Relaxed point defects in AlSbZnTe (Pmn21)

Each is one defect in a periodic cell, named by the atoms that it adds and removes. Nearby atoms may have rearranged, and its site needn't be the most stable one. Unless it was free, the lattice is the bulk crystal's, which may come from another functional.

One interstitial Sb atom (Al12Sb13Te12Zn12, charge +1), loosely relaxed in r2SCAN+rVV10:
49
Lattice="0 8.6579 -6.1127 0 8.6579 6.1127 12.994 0 0" pbc="T T T"
Sb 2.245 9.661 -4.698
Sb 10.785 9.658 -4.671
Sb 6.533 9.727 -4.575
Zn 2.264 11.777 -3.235
Zn 10.598 11.791 -3.233
Al 6.52 7.577 -3.069
Zn 6.496 11.854 -3.096
Al 10.793 7.648 -2.964
Al 2.254 7.752 -2.886
Te 12.886 11.624 -1.901
Te 4.348 11.96 -1.562
Sb 0.006 7.581 -1.505
Sb 4.434 7.647 -1.455
Sb 8.632 7.569 -1.494
Te 8.625 11.95 -1.52
Te 0.009 3.218 -1.441
Te 4.43 3.218 -1.395
Te 8.649 3.244 -1.429
Sb 1.087 14.036 -1.102
Al 8.623 0.988 -0.054
Al 0.01 0.988 0.021
Al 4.436 0.968 -0.033
Zn 0.027 5.463 -0.012
Zn 4.374 5.492 -0.034
Zn 8.658 5.468 0
Al 12.988 9.748 0.018
Al 4.448 9.828 -0.015
Al 8.616 9.757 -0.03
Zn 4.273 14.135 -0.001
Zn 8.674 14.126 -0.016
Zn 0.121 14.023 1.181
Sb 2.236 9.921 1.403
Te 2.212 5.389 1.465
Te 6.509 5.374 1.525
Te 10.828 5.357 1.493
Sb 10.785 9.838 1.467
Te 6.523 14.031 1.543
Sb 6.53 9.821 1.574
Te 10.669 14.017 1.796
Te 2.576 14.047 2.106
Al 2.215 7.71 2.834
Al 10.673 7.606 2.875
Al 6.47 7.58 2.992
Zn 6.529 11.884 3.108
Zn 10.796 11.754 3.201
Zn 2.246 11.683 3.284
Sb 12.934 7.795 4.203
Sb 4.298 7.53 4.497
Sb 8.626 7.514 4.52

One interstitial Sb atom (Al12Sb13Te12Zn12, charge +3), relaxed in r2SCAN+rVV10:
49
Lattice="0 8.6579 -6.1127 0 8.6579 6.1127 12.994 0 0" pbc="T T T"
Sb 8.649 7.701 -4.582
Sb 6.451 9.832 -4.588
Sb 10.877 9.824 -4.579
Sb 2.165 9.799 -4.547
Al 2.174 7.61 -3.085
Zn 2.178 11.858 -2.977
Zn 6.49 11.905 -2.972
Zn 10.862 11.909 -2.977
Al 6.31 7.62 -2.872
Al 11.013 7.606 -2.887
Te 8.66 3.463 -1.578
Sb 8.666 7.592 -1.451
Te 0.011 11.93 -1.459
Te 4.346 11.931 -1.458
Te 8.676 11.898 -1.514
Te 4.342 3.299 -1.428
Te 12.979 3.291 -1.426
Sb 0.131 7.558 -1.404
Sb 4.2 7.563 -1.388
Al 8.669 1.32 -0.16
Al 4.265 1.03 -0.051
Zn 8.671 14.021 -0.083
Al 0.066 1.029 -0.042
Zn 0.092 14.12 0.018
Zn 4.264 14.125 0.018
Zn 0.031 5.444 0.096
Zn 4.314 5.445 0.106
Zn 8.668 5.485 0.12
Al 0.036 9.759 0.056
Al 4.297 9.766 0.065
Al 8.666 9.786 0.077
Sb 6.485 9.782 1.543
Sb 10.845 9.781 1.543
Te 2.169 5.363 1.628
Te 6.504 5.397 1.6
Te 10.837 5.404 1.597
Sb 2.163 9.826 1.595
Te 2.181 14.016 1.632
Te 10.898 14.043 1.584
Te 6.428 14.055 1.601
Al 2.167 7.616 3.029
Al 6.418 7.62 3.066
Al 10.912 7.622 3.069
Zn 6.436 11.83 3.103
Zn 10.884 11.833 3.102
Zn 2.163 11.854 3.179
Sb 8.663 7.631 4.52
Sb 0.044 7.526 4.591
Sb 4.292 7.525 4.587

One interstitial Sb atom (Al12Sb13Te12Zn12, charge -1), loosely relaxed in r2SCAN+rVV10:
49
Lattice="0 8.6579 -6.1127 0 8.6579 6.1127 12.994 0 0" pbc="T T T"
Sb 2.191 9.725 -4.683
Sb 6.492 9.735 -4.688
Sb 10.8 9.678 -4.722
Zn 10.373 11.825 -3.41
Zn 2.179 11.871 -3.302
Zn 6.286 11.815 -3.197
Al 6.524 7.659 -3.06
Al 10.851 7.639 -3.033
Al 2.232 7.73 -2.951
Te 0.027 3.291 -1.473
Te 4.36 3.271 -1.456
Te 8.706 3.282 -1.462
Sb 8.676 7.649 -1.541
Sb 0.021 7.674 -1.518
Sb 4.405 7.676 -1.492
Te 4.363 11.937 -1.451
Te 8.26 11.942 -1.524
Te 11.414 11.817 -1.132
Sb 1.141 12.021 -1.014
Al 0.011 1.032 -0.071
Al 4.341 0.994 -0.084
Al 8.651 0.994 -0.104
Zn 0.001 5.539 -0.053
Zn 4.345 5.534 -0.056
Zn 8.66 5.542 -0.048
Al 8.736 9.797 0.018
Al 0.058 9.807 0.062
Al 4.365 9.769 0.108
Zn 4.417 14.089 0.136
Zn 8.695 14.059 0.083
Zn 0.211 14.167 0.202
Te 2.186 5.441 1.463
Te 6.487 5.381 1.492
Te 10.809 5.429 1.479
Sb 10.868 9.669 1.641
Sb 6.563 9.769 1.57
Te 10.894 14.065 1.644
Sb 2.21 9.653 1.669
Te 6.564 14.028 1.687
Te 2.333 14.139 1.811
Al 6.504 7.558 3.024
Zn 2.207 11.806 3.107
Zn 10.859 11.819 3.085
Al 2.219 7.504 3.152
Al 10.821 7.516 3.151
Zn 6.535 11.81 3.152
Sb 4.399 7.433 4.609
Sb 8.623 7.433 4.589
Sb 0.022 7.458 4.622

One interstitial Sb atom (Al12Sb13Te12Zn12, charge -3), loosely relaxed in r2SCAN+rVV10:
49
Lattice="0 8.6579 -6.1127 0 8.6579 6.1127 12.994 0 0" pbc="T T T"
Sb 6.49 9.823 -4.681
Sb 2.182 9.834 -4.551
Sb 10.743 9.274 -4.184
Al 2.145 7.571 -3.18
Al 6.53 7.66 -3.158
Zn 6.406 11.811 -3.018
Zn 10.67 11.53 -2.869
Zn 2.196 11.84 -2.947
Al 10.874 7.156 -2.808
Te 8.309 3.284 -1.876
Sb 4.339 7.492 -1.678
Te 4.297 3.238 -1.592
Te 12.963 3.201 -1.552
Sb 0.13 7.459 -1.503
Sb 8.592 7.455 -1.492
Te 12.94 11.936 -1.473
Te 4.302 11.889 -1.37
Te 8.532 11.932 -1.376
Al 4.283 1.028 -0.078
Zn 0.375 5.345 -0.082
Zn 4.594 5.439 -0.086
Al 4.216 9.563 -0.056
Zn 4.213 14.241 -0.065
Zn 8.599 5.327 -0.044
Al 8.592 9.659 -0.005
Al 12.942 9.693 -0.048
Zn 12.908 14.241 -0.013
Zn 8.626 14.264 -0.012
Al 8.864 1.528 0.199
Al 12.775 1.353 0.419
Sb 10.354 3.755 0.87
Sb 6.371 9.601 1.419
Te 6.382 14.121 1.437
Te 2.546 5.226 1.495
Sb 2.08 9.616 1.492
Sb 10.771 9.737 1.478
Te 10.776 13.88 1.544
Te 2.093 13.964 1.528
Te 6.556 5.398 1.674
Te 12.289 6.029 2.175
Zn 6.248 11.804 2.714
Al 1.633 7.396 2.926
Zn 2.093 11.71 3.02
Zn 10.67 11.754 3.08
Al 6.414 7.614 3.175
Al 10.836 7.834 3.293
Sb 4.051 7.572 4.425
Sb 8.606 7.81 4.72
Sb 12.946 7.919 4.955

One interstitial Sb atom (Al12Sb13Te12Zn12, charge +2, atomic moments summing to 0.5 μB), relaxed in r2SCAN+rVV10:
49
Lattice="0 8.6579 -6.1127 0 8.6579 6.1127 12.994 0 0" pbc="T T T"
Sb 8.73 7.652 -4.627
Sb 10.84 9.813 -4.581
Sb 6.341 9.943 -4.576
Sb 2.128 9.783 -4.545
Al 2.187 7.612 -3.053
Al 10.989 7.508 -2.963
Al 6.341 7.728 -2.972
Zn 2.171 11.846 -2.992
Zn 10.827 11.883 -2.97
Zn 6.412 11.978 -2.976
Te 8.691 3.433 -1.563
Te 4.325 3.34 -1.458
Sb 8.659 7.605 -1.485
Te 0.003 11.899 -1.477
Te 8.636 11.915 -1.514
Te 0.014 3.251 -1.394
Sb 0.098 7.532 -1.434
Sb 4.256 7.578 -1.416
Te 4.302 11.971 -1.421
Al 8.542 1.314 -0.064
Al 0.024 0.996 -0.013
Al 4.226 1.111 -0.037
Al 0.025 9.723 0.039
Zn 8.803 14.001 -0.018
Zn 0.143 14.075 0.015
Zn 4.307 14.176 0.034
Zn 0.023 5.439 0.097
Zn 4.309 5.474 0.098
Zn 8.66 5.502 0.075
Al 4.305 9.767 0.063
Al 8.665 9.778 0.059
Sb 10.845 9.73 1.539
Te 2.168 5.37 1.631
Te 10.82 5.375 1.592
Te 6.501 5.454 1.592
Sb 2.155 9.813 1.582
Sb 6.493 9.816 1.553
Te 11.043 13.884 1.606
Te 2.22 14.033 1.633
Te 6.464 14.079 1.601
Al 2.164 7.618 3.047
Al 10.894 7.584 3.074
Al 6.424 7.655 3.078
Zn 10.928 11.745 3.138
Zn 6.468 11.872 3.12
Zn 2.156 11.861 3.151
Sb 8.661 7.642 4.542
Sb 0.032 7.5 4.599
Sb 4.295 7.583 4.604

One interstitial Sb atom (Al12Sb13Te12Zn12, charge -2, atomic moments summing to 0.4 μB), relaxed in r2SCAN+rVV10:
49
Lattice="0 8.6579 -6.1127 0 8.6579 6.1127 12.994 0 0" pbc="T T T"
Sb 6.494 9.808 -4.655
Sb 2.256 9.807 -4.503
Sb 10.819 9.443 -4.385
Al 2.128 7.547 -3.134
Al 6.483 7.636 -3.15
Al 10.823 7.302 -2.969
Zn 6.401 11.808 -3.01
Zn 10.641 11.615 -2.944
Zn 2.158 11.851 -2.94
Te 8.391 3.274 -1.731
Te 0.004 3.175 -1.552
Te 4.293 3.225 -1.567
Sb 4.316 7.481 -1.644
Sb 8.591 7.526 -1.564
Sb 0.032 7.484 -1.546
Te 12.912 11.898 -1.481
Te 4.289 11.901 -1.383
Te 8.534 11.924 -1.404
Al 4.316 1.028 -0.06
Zn 0.225 5.378 -0.092
Zn 4.512 5.428 -0.062
Al 4.231 9.585 -0.059
Zn 8.554 5.499 0.008
Al 8.586 9.672 -0.008
Al 12.92 9.67 -0.027
Zn 4.243 14.192 0.002
Zn 8.611 14.189 0.022
Zn 12.925 14.153 -0.007
Al 8.779 1.325 0.086
Al 12.988 1.235 0.294
Sb 10.44 4.081 0.862
Sb 6.382 9.617 1.436
Te 2.431 5.233 1.487
Sb 2.09 9.618 1.474
Sb 10.748 9.776 1.496
Te 10.776 13.888 1.546
Te 6.408 14.057 1.507
Te 2.092 13.952 1.553
Te 6.493 5.38 1.653
Te 12.156 6.002 2.234
Zn 6.314 11.754 2.838
Al 1.84 7.431 2.975
Zn 2.119 11.689 3.016
Al 6.408 7.591 3.134
Zn 10.705 11.78 3.117
Al 10.804 7.875 3.306
Sb 4.128 7.542 4.493
Sb 8.571 7.691 4.693
Sb 12.991 7.789 4.886

One interstitial Al atom (Al13Sb12Te12Zn12, charge +3), relaxed in r2SCAN+rVV10:
49
Lattice="0 8.6579 -6.1127 0 8.6579 6.1127 12.994 0 0" pbc="T T T"
Sb 6.464 9.752 -4.634
Sb 10.868 9.763 -4.633
Sb 2.168 9.811 -4.524
Al 6.417 7.537 -3.066
Al 10.904 7.543 -3.067
Al 2.166 7.583 -3.089
Al 8.662 9.8 -3.057
Zn 6.414 11.913 -3.051
Zn 2.173 11.92 -3.019
Zn 10.923 11.918 -3.043
Te 0.001 3.322 -1.479
Te 4.336 3.322 -1.476
Te 8.666 3.31 -1.509
Sb 8.659 7.544 -1.538
Sb 0.031 7.57 -1.527
Sb 4.299 7.567 -1.526
Te 0.02 11.961 -1.475
Te 4.328 11.961 -1.476
Te 8.666 11.979 -1.466
Al 0.155 1.093 -0.104
Al 4.178 1.091 -0.106
Al 8.668 1.068 -0.1
Zn 0.038 5.502 0.033
Zn 4.297 5.502 0.035
Al 0.034 9.737 -0.021
Al 4.305 9.737 -0.022
Zn 0.025 14.148 0.043
Zn 4.306 14.148 0.041
Zn 8.669 5.344 0.146
Al 8.664 9.731 0.11
Zn 8.661 14.373 0.19
Sb 2.169 9.795 1.524
Sb 6.454 9.777 1.513
Sb 10.877 9.778 1.512
Te 2.169 5.416 1.586
Te 6.478 5.416 1.554
Te 10.856 5.417 1.56
Te 2.165 14.025 1.578
Te 6.478 14.005 1.571
Te 10.844 14.008 1.572
Al 2.167 7.638 3.045
Al 6.47 7.632 3.051
Al 10.861 7.635 3.053
Zn 2.168 11.848 3.087
Zn 6.481 11.819 3.094
Zn 10.849 11.821 3.092
Sb 8.665 7.554 4.52
Sb 0.007 7.547 4.588
Sb 4.33 7.548 4.586

Te in place of one Al atom (Al11Sb12Te13Zn12, charge +1), relaxed in r2SCAN+rVV10:
48
Lattice="0 8.6579 -6.1127 0 8.6579 6.1127 12.994 0 0" pbc="T T T"
Sb 6.499 9.754 -4.569
Sb 2.354 9.675 -4.397
Sb 10.653 9.689 -4.415
Al 2.181 7.467 -2.959
Al 10.819 7.479 -2.968
Al 6.498 7.578 -3.049
Zn 6.497 11.815 -3.003
Zn 2.161 11.872 -2.988
Zn 10.829 11.871 -2.985
Te 12.975 3.741 -1.798
Te 4.325 3.28 -1.458
Te 8.654 3.281 -1.458
Sb 4.362 7.518 -1.485
Sb 8.639 7.522 -1.491
Sb 0.002 7.619 -1.488
Te 4.332 11.923 -1.473
Te 8.659 11.915 -1.469
Te 12.993 11.934 -1.468
Al 4.371 1.047 -0.039
Al 8.625 1.043 -0.045
Te 0.014 1.095 0.023
Al 4.32 9.705 0.006
Al 8.668 9.701 0.012
Al 12.992 9.756 0.034
Zn 4.388 14.141 -0.01
Zn 8.597 14.141 -0.012
Zn 4.353 5.45 0.083
Zn 8.647 5.456 0.078
Zn 12.99 5.564 0.076
Zn 0 14.037 0.152
Sb 2.164 9.782 1.541
Sb 6.491 9.79 1.508
Sb 10.826 9.783 1.542
Te 2.242 14.035 1.529
Te 10.748 14.045 1.522
Te 2.155 5.372 1.596
Te 6.501 5.352 1.617
Te 10.835 5.374 1.602
Te 6.494 14.021 1.589
Al 6.49 7.623 3.006
Al 2.195 7.615 3.053
Al 10.792 7.619 3.057
Zn 6.492 11.828 3.103
Zn 2.207 11.867 3.067
Zn 10.761 11.875 3.055
Sb 12.991 7.336 4.556
Sb 8.628 7.549 4.553
Sb 4.355 7.552 4.558

Te in place of one Al atom (Al11Sb12Te13Zn12, charge +2, atomic moments summing to 0.6 μB), relaxed in r2SCAN+rVV10:
48
Lattice="0 8.6579 -6.1127 0 8.6579 6.1127 12.994 0 0" pbc="T T T"
Sb 6.496 9.762 -4.556
Sb 2.362 9.72 -4.43
Sb 10.634 9.718 -4.433
Al 6.496 7.575 -3.059
Al 2.181 7.487 -2.986
Al 10.81 7.486 -2.987
Zn 6.497 11.844 -3.019
Zn 2.161 11.902 -2.979
Zn 10.828 11.896 -2.978
Te 12.991 3.641 -1.679
Te 4.338 3.295 -1.458
Te 8.653 3.295 -1.46
Sb 4.355 7.546 -1.505
Sb 8.638 7.545 -1.504
Sb 12.992 7.592 -1.523
Te 4.338 11.921 -1.479
Te 8.653 11.919 -1.476
Te 12.992 11.92 -1.474
Al 8.596 1.049 -0.073
Al 4.397 1.05 -0.073
Te 0.004 1.033 0.03
Al 4.328 9.715 0.012
Al 8.66 9.714 0.014
Al 12.991 9.728 0.036
Zn 4.375 14.113 0.013
Zn 8.609 14.115 0.013
Zn 4.349 5.475 0.06
Zn 8.65 5.474 0.061
Zn 12.991 5.575 0.113
Zn 12.992 14.026 0.147
Sb 2.162 9.784 1.539
Sb 6.494 9.785 1.52
Sb 10.826 9.784 1.539
Te 10.777 14.026 1.548
Te 2.165 5.388 1.598
Te 6.499 5.37 1.59
Te 10.829 5.387 1.604
Te 2.212 14.025 1.552
Te 6.492 14.018 1.587
Al 6.493 7.614 3.015
Al 2.223 7.627 3.052
Al 10.764 7.628 3.054
Zn 6.495 11.833 3.094
Zn 2.227 11.855 3.076
Zn 10.762 11.857 3.074
Sb 12.991 7.321 4.528
Sb 4.359 7.526 4.577
Sb 8.627 7.526 4.576

Sb in place of one Zn atom (Al12Sb13Te12Zn11, charge +3), relaxed in r2SCAN+rVV10:
48
Lattice="0 8.6579 -6.1127 0 8.6579 6.1127 12.994 0 0" pbc="T T T"
Sb 2.182 9.762 -4.575
Sb 6.492 9.754 -4.583
Sb 10.796 9.765 -4.579
Al 2.292 7.563 -3.097
Al 6.501 7.588 -3.076
Al 10.714 7.567 -3.097
Zn 6.495 11.811 -3.021
Zn 2.17 11.748 -2.944
Zn 10.821 11.737 -2.929
Sb 0.007 7.767 -1.681
Te 0.003 3.128 -1.581
Te 8.646 3.26 -1.451
Sb 4.367 7.56 -1.509
Sb 8.635 7.558 -1.509
Te 0.002 11.955 -1.462
Te 4.342 11.95 -1.478
Te 8.643 11.951 -1.471
Te 4.349 3.261 -1.446
Al 4.349 1.024 -0.005
Al 8.633 1.027 -0.009
Zn 4.432 5.467 -0.025
Zn 8.564 5.465 -0.022
Sb 12.985 5.471 0.007
Al 4.36 9.737 -0.013
Al 8.634 9.733 -0.012
Zn 4.36 14.12 0.049
Al 12.988 0.969 0.095
Al 0.003 9.811 0.102
Zn 8.628 14.124 0.054
Zn 12.99 14.139 0.065
Sb 2.201 9.786 1.525
Sb 6.497 9.79 1.525
Sb 10.795 9.782 1.522
Te 6.495 5.36 1.615
Te 2.172 14.03 1.563
Te 6.492 14.017 1.599
Te 10.819 14.027 1.566
Te 2.274 5.389 1.674
Te 10.703 5.372 1.687
Al 6.494 7.619 3.022
Al 2.173 7.7 3.123
Al 10.81 7.693 3.116
Zn 6.496 11.837 3.096
Zn 2.296 11.872 3.055
Zn 10.705 11.867 3.056
Sb 4.362 7.517 4.584
Sb 8.625 7.517 4.584
Sb 12.988 7.54 4.587

Zn in place of one Te atom (Al12Sb12Te11Zn13, charge +2), relaxed in r2SCAN+rVV10:
48
Lattice="0 8.6579 -6.1127 0 8.6579 6.1127 12.994 0 0" pbc="T T T"
Sb 2.166 9.705 -4.604
Sb 10.86 9.737 -4.575
Sb 6.506 9.77 -4.567
Zn 2.619 11.841 -3.306
Zn 10.597 11.85 -3.163
Al 6.49 7.597 -3.06
Al 2.185 7.575 -3.033
Al 10.812 7.606 -3.012
Zn 6.503 11.841 -3.025
Te 0.007 3.275 -1.461
Te 4.344 3.281 -1.455
Sb 0.002 7.524 -1.536
Sb 4.343 7.522 -1.523
Sb 8.64 7.52 -1.524
Te 8.651 3.278 -1.446
Te 4.373 11.945 -1.418
Te 8.666 11.943 -1.417
Zn 12.09 11.953 -0.763
Al 0.008 1.064 -0.008
Al 4.36 1.053 -0.004
Al 8.662 1.071 0.025
Zn 0.001 5.447 0.042
Al 4.335 9.681 -0.013
Al 8.618 9.677 -0.005
Zn 4.327 14.172 0.043
Zn 4.359 5.467 0.052
Zn 8.651 5.462 0.055
Zn 8.613 14.171 0.058
Al 12.98 9.516 0.155
Zn 12.965 14.338 0.186
Sb 2.188 9.822 1.538
Sb 6.478 9.773 1.534
Te 2.161 5.417 1.577
Te 6.51 5.374 1.605
Te 10.849 5.401 1.6
Sb 10.764 9.797 1.553
Te 2.163 14.007 1.582
Te 6.472 14.03 1.594
Te 10.772 14.015 1.624
Al 6.507 7.608 3.049
Al 2.2 7.625 3.065
Al 10.806 7.604 3.092
Zn 6.496 11.837 3.099
Zn 2.181 11.854 3.147
Zn 10.819 11.837 3.169
Sb 0.009 7.559 4.543
Sb 4.357 7.561 4.577
Sb 8.646 7.569 4.605

Zn in place of one Te atom (Al12Sb12Te11Zn13, charge -2), relaxed in r2SCAN+rVV10:
48
Lattice="0 8.6579 -6.1127 0 8.6579 6.1127 12.994 0 0" pbc="T T T"
Sb 6.462 9.753 -4.588
Sb 10.763 9.763 -4.596
Sb 2.088 9.89 -4.438
Al 2.139 7.603 -3.065
Al 10.822 7.561 -3.101
Al 6.473 7.608 -2.997
Zn 6.395 11.842 -3.04
Zn 10.807 11.582 -2.733
Zn 1.802 11.245 -2.06
Te 8.698 3.289 -1.48
Te 12.984 3.323 -1.464
Sb 12.971 7.455 -1.541
Sb 4.289 7.573 -1.48
Sb 8.673 7.572 -1.517
Te 8.496 11.943 -1.46
Te 4.302 3.296 -1.441
Te 4.312 11.928 -1.409
Zn 12.609 12.185 -1.369
Al 0.171 9.864 -0.461
Zn 0.221 14.104 -0.195
Al 8.632 1.038 -0.028
Al 12.974 1.13 0.041
Al 8.7 9.747 0.029
Zn 8.74 14.16 0.006
Al 4.235 1.083 0.076
Zn 4.165 5.503 0.128
Zn 8.721 5.503 0.072
Zn 12.992 5.476 0.143
Al 4.379 9.733 0.086
Zn 4.355 14.155 0.059
Sb 11.019 9.829 1.336
Sb 2.123 9.759 1.464
Te 10.92 14.042 1.5
Te 6.456 5.387 1.564
Sb 6.549 9.763 1.594
Te 2.213 14.053 1.604
Te 6.55 14.072 1.587
Te 10.817 5.306 1.685
Te 2.083 5.262 1.766
Al 2.129 7.609 3.008
Al 10.903 7.659 2.958
Zn 10.864 11.831 3.004
Al 6.47 7.586 3.1
Zn 2.144 11.806 3.066
Zn 6.496 11.87 3.126
Sb 8.706 7.569 4.509
Sb 4.277 7.585 4.606
Sb 0.009 7.677 4.595

Zn in place of one Te atom (Al12Sb12Te11Zn13, charge -4), loosely relaxed in r2SCAN+rVV10:
48
Lattice="0 8.6579 -6.1127 0 8.6579 6.1127 12.994 0 0" pbc="T T T"
Sb 6.47 9.803 -4.592
Sb 10.823 9.767 -4.643
Sb 2.129 9.86 -4.553
Al 2.147 7.673 -3.051
Al 6.485 7.648 -3.047
Al 10.83 7.65 -3.023
Zn 11.217 11.774 -2.995
Zn 6.449 11.798 -2.839
Zn 1.458 11.707 -2.583
Te 8.684 3.279 -1.458
Te 12.983 3.301 -1.461
Sb 0.006 7.606 -1.49
Sb 4.326 7.612 -1.51
Sb 8.641 7.64 -1.509
Te 4.195 11.911 -1.49
Te 8.714 11.937 -1.509
Te 4.312 3.259 -1.438
Zn 12.602 12.08 -1.192
Al 0.072 9.99 -0.223
Al 0.019 1.009 -0.062
Al 4.264 1.003 0.027
Al 8.652 1.016 -0.008
Zn 0.024 5.529 0.037
Zn 8.665 5.537 0.028
Zn 0.132 13.955 -0.003
Zn 4.344 14.068 0.04
Zn 4.248 5.521 0.056
Al 4.318 9.77 0.06
Al 8.733 9.792 0.062
Zn 8.702 14.069 0.078
Te 10.801 5.379 1.548
Sb 2.127 9.718 1.541
Sb 10.941 9.702 1.533
Te 2.152 5.291 1.63
Te 6.473 5.327 1.583
Sb 6.521 9.775 1.552
Te 6.505 14.03 1.636
Te 10.844 14.103 1.639
Te 2.234 14.079 1.666
Al 2.135 7.545 3.039
Al 6.483 7.562 3.043
Zn 10.851 11.825 3.02
Al 10.822 7.57 3.084
Zn 2.148 11.811 3.075
Zn 6.488 11.822 3.156
Sb 0.002 7.476 4.617
Sb 4.323 7.507 4.578
Sb 8.625 7.488 4.596

Zn in place of one Te atom (Al12Sb12Te11Zn13, charge +1, atomic moments summing to 0.4 μB), relaxed in r2SCAN+rVV10:
48
Lattice="0 8.6579 -6.1127 0 8.6579 6.1127 12.994 0 0" pbc="T T T"
Sb 2.145 9.701 -4.569
Sb 10.858 9.74 -4.535
Sb 6.491 9.774 -4.544
Zn 2.591 11.83 -3.252
Zn 10.609 11.849 -3.094
Al 2.144 7.533 -3.033
Al 6.486 7.596 -3.027
Al 10.814 7.572 -3.001
Zn 6.516 11.853 -3.002
Te 12.988 3.274 -1.466
Sb 4.315 7.53 -1.52
Sb 8.643 7.541 -1.495
Sb 12.983 7.451 -1.508
Te 4.301 3.28 -1.443
Te 8.667 3.274 -1.443
Te 4.378 11.944 -1.393
Te 8.65 11.958 -1.385
Zn 12.652 11.951 -1.106
Al 12.958 9.63 -0.059
Al 4.338 1.055 0.022
Al 12.988 1.088 0.008
Al 4.315 9.679 0.023
Al 8.638 9.696 0.039
Zn 12.904 14.192 -0.023
Al 8.66 1.075 0.053
Zn 12.98 5.409 0.079
Zn 4.334 5.476 0.063
Zn 8.646 5.464 0.066
Zn 4.299 14.175 0.078
Zn 8.626 14.183 0.098
Sb 2.122 9.797 1.493
Sb 10.821 9.779 1.522
Te 2.098 14.008 1.541
Te 2.148 5.409 1.621
Te 6.494 5.39 1.622
Te 10.833 5.396 1.642
Sb 6.474 9.778 1.557
Te 6.463 14.032 1.62
Te 10.795 14.038 1.609
Al 6.502 7.623 3.091
Al 10.812 7.644 3.092
Al 2.168 7.657 3.074
Zn 2.158 11.84 3.092
Zn 6.479 11.836 3.141
Zn 10.819 11.832 3.107
Sb 4.33 7.561 4.595
Sb 8.66 7.574 4.626
Sb 12.991 7.608 4.573

Zn in place of one Te atom (Al12Sb12Te11Zn13, charge -1, atomic moments summing to 0.5 μB), relaxed in r2SCAN+rVV10:
48
Lattice="0 8.6579 -6.1127 0 8.6579 6.1127 12.994 0 0" pbc="T T T"
Sb 6.472 9.763 -4.579
Sb 2.111 9.774 -4.524
Sb 10.807 9.84 -4.531
Al 2.143 7.525 -3.102
Al 6.453 7.606 -3.017
Al 10.825 7.65 -3.018
Zn 6.379 11.843 -3.024
Zn 10.783 11.93 -2.933
Zn 1.77 10.994 -2.189
Te 0.001 3.301 -1.457
Te 8.701 3.293 -1.478
Sb 0.018 7.472 -1.52
Sb 4.278 7.528 -1.491
Sb 8.638 7.601 -1.516
Te 8.541 11.995 -1.485
Te 4.325 3.296 -1.442
Te 4.238 11.883 -1.432
Zn 12.618 12.124 -1.343
Al 0.336 9.802 -0.294
Al 4.286 1.07 0.041
Al 8.663 1.073 0.016
Al 12.959 1.089 0.026
Zn 8.642 5.515 0.036
Al 8.727 9.786 -0.003
Zn 4.319 14.112 0.045
Zn 12.938 14.129 -0.042
Zn 8.691 14.2 0.01
Zn 0.058 5.464 0.129
Zn 4.173 5.477 0.143
Al 4.41 9.697 0.063
Sb 11.05 9.906 1.304
Te 2.141 13.979 1.549
Te 6.45 5.391 1.588
Te 10.799 5.434 1.58
Sb 2.234 9.711 1.57
Sb 6.582 9.775 1.567
Te 6.509 14.062 1.577
Te 10.815 14.112 1.597
Te 2.088 5.196 1.787
Al 10.905 7.731 2.941
Al 2.158 7.521 3.048
Zn 10.872 11.862 3.031
Al 6.499 7.607 3.094
Zn 2.165 11.808 3.099
Zn 6.505 11.865 3.114
Sb 8.732 7.618 4.522
Sb 4.314 7.553 4.61
Sb 12.987 7.611 4.581

Zn in place of one Te atom (Al12Sb12Te11Zn13, charge -3, atomic moments summing to 0.4 μB), loosely relaxed in r2SCAN+rVV10:
48
Lattice="0 8.6579 -6.1127 0 8.6579 6.1127 12.994 0 0" pbc="T T T"
Sb 2.115 9.74 -4.61
Sb 6.465 9.791 -4.572
Sb 10.804 9.798 -4.623
Al 2.153 7.592 -3.055
Zn 11.2 11.876 -3.067
Al 6.464 7.626 -3.032
Al 10.83 7.701 -2.986
Zn 6.446 11.82 -2.875
Zn 1.48 11.321 -2.57
Te 8.675 3.281 -1.459
Sb 0.028 7.622 -1.48
Sb 4.307 7.571 -1.479
Sb 8.626 7.65 -1.502
Te 4.197 11.882 -1.477
Te 8.717 11.96 -1.529
Te 4.328 3.28 -1.422
Te 12.985 3.304 -1.446
Zn 12.644 12.18 -1.266
Al 0.272 10.047 -0.278
Al 12.961 0.995 -0.071
Al 4.295 1.024 0.016
Al 8.639 1.028 -0.001
Zn 8.627 5.535 0.013
Al 8.754 9.816 0.046
Zn 4.32 14.063 0.037
Zn 8.705 14.113 0.028
Zn 0.031 5.538 0.061
Zn 4.199 5.5 0.129
Al 4.36 9.743 0.074
Zn 12.972 13.977 0.133
Sb 11.027 9.813 1.427
Te 10.777 5.431 1.517
Te 6.46 5.347 1.595
Sb 2.183 9.699 1.584
Sb 6.558 9.789 1.558
Te 6.505 14.043 1.599
Te 2.094 5.206 1.712
Te 2.198 14.017 1.651
Te 10.788 14.139 1.691
Al 10.858 7.655 3.005
Zn 10.851 11.838 3.041
Al 2.118 7.498 3.062
Al 6.487 7.583 3.054
Zn 2.159 11.791 3.118
Zn 6.493 11.853 3.137
Sb 12.963 7.445 4.619
Sb 4.315 7.51 4.587
Sb 8.666 7.539 4.552
